Relaxed structures: Au9In4 with Pd on 7 of 36 Au sites and Al on 8 of 16 In sites

The cell and atoms relaxed within their starting symmetry. The learned potential PET-MAD chose the sites of any additives.

The crystal (Al8Au29In8Pd7), relaxed in r2SCAN:
52
Lattice="9.7384 0.0549 0.0265 0.0546 9.6667 0.0204 0.0272 0.0207 9.6708" pbc="T T T"
Al 6.537 6.643 0.109
Al 2.968 2.913 0.206
Au 6.576 9.32 0.43
Au 9.444 6.635 0.484
Au 1.174 1.055 1.141
Au 4.853 4.915 1.252
Au 1.902 5.012 1.518
Au 4.97 1.873 1.608
Au 7.705 4.654 1.591
Au 7.974 1.868 1.726
Pd 1.872 7.897 1.825
Au 4.678 7.892 2.006
Au 7.383 7.322 2.503
Al 0.095 6.508 3.049
Al 6.542 0.091 3.056
In 0.479 3.004 3.061
Au 9.379 9.374 3.06
In 2.985 0.345 3.165
Au 3.536 3.591 3.356
Al 3.202 6.33 3.414
Al 6.302 3.33 3.456
Pd 5.558 5.624 4.043
Au 8.335 4.896 4.459
Au 8.055 1.743 4.58
Pd 5.008 1.463 4.665
Pd 1.39 5 4.75
Au 1.562 8.004 4.694
Au 5.441 8.361 4.91
Au 8.316 7.728 5.171
Au 2.147 2.176 5.3
Al 4.197 4.018 5.765
Au 3.549 6.479 6.06
Au 0.074 0.23 6.2
Pd 6.588 3.52 6.217
Al 6.491 6.187 6.289
In 9.536 3.232 6.633
In 3.15 9.47 6.573
In 6.669 0.61 6.754
In 0.573 6.503 6.951
Au 4.422 2.206 7.623
Au 2.34 4.43 7.723
Au 5.241 8.039 7.839
Au 8.077 8.029 7.965
Pd 1.697 1.686 8.056
Au 8.057 5.138 8.126
Pd 5.117 5.132 8.172
Au 8.68 1.087 8.746
Au 1.114 8.633 8.74
In 6.605 2.969 9.157
In 3.154 6.769 9.293
Au 3.644 0.108 9.542
Au 0.193 3.534 9.603
